Relaxed surfaces of HoAsO4 (I41/a)

Miller indices refer to the conventional cell with roughly a = 5.0 Å, c = 11.1 Å. A slab's termination, or an adsorbate's site, needn't be the most stable one. Unless it was free, the lattice is the bulk crystal's, which may come from another functional.

A (001) slab (4 As, 4 Ho and 16 O atoms), relaxed in r2SCAN+rVV10:
24
Lattice="4.9575 0 0 0 4.9575 0 0 0 25.414" pbc="T T F"
O 4.074 0.068 7.654
O 0.884 2.41 7.654
As 0 1.239 8.479
Ho 2.479 3.718 8.62
O 1.22 0.44 9.399
O 3.737 2.039 9.399
O 1.26 2.971 10.463
O 3.697 4.465 10.463
Ho 2.479 1.239 11.313
As 0 3.718 11.323
O 0.739 0.013 12.197
O 4.219 2.466 12.197
O 3.217 0.013 13.217
O 1.74 2.466 13.217
Ho 0 1.239 14.101
As 2.479 3.718 14.091
O 3.739 2.971 14.951
O 1.218 4.465 14.951
O 3.699 0.44 16.015
O 1.258 2.039 16.015
Ho 0 3.718 16.794
As 2.479 1.239 16.935
O 1.595 0.068 17.76
O 3.362 2.41 17.76

A (001) slab (6 As, 6 Ho and 24 O atoms), relaxed in r2SCAN+rVV10 with the first 16 atoms held:
36
Lattice="4.9575 0 0 0 4.9575 0 0 0 30.9555" pbc="T T F"
O 0.736 0.01 12.203
O 4.221 2.469 12.203
O 3.215 0.01 13.211
O 1.743 2.469 13.211
Ho 0 1.239 14.092
As 2.479 3.718 14.092
O 3.728 2.982 14.973
O 1.229 4.454 14.973
O 3.728 0.503 15.982
O 1.229 1.975 15.982
As 2.479 1.239 16.863
Ho 0 3.718 16.863
O 3.215 2.489 17.744
O 1.743 4.947 17.744
O 0.736 2.489 18.753
O 4.221 4.947 18.753
O 4.074 0.069 7.658
O 0.884 2.41 7.658
As 0 1.239 8.483
Ho 2.479 3.718 8.623
O 1.22 0.44 9.404
O 3.737 2.039 9.404
O 1.26 2.97 10.463
O 3.698 4.466 10.463
Ho 2.479 1.239 11.317
As 0 3.718 11.324
As 0 1.239 19.631
Ho 2.479 3.718 19.639
O 1.26 0.492 20.492
O 3.698 1.987 20.492
O 1.22 2.919 21.552
O 3.737 4.518 21.552
Ho 2.479 1.239 22.333
As 0 3.718 22.473
O 4.074 2.547 23.298
O 0.884 4.889 23.298
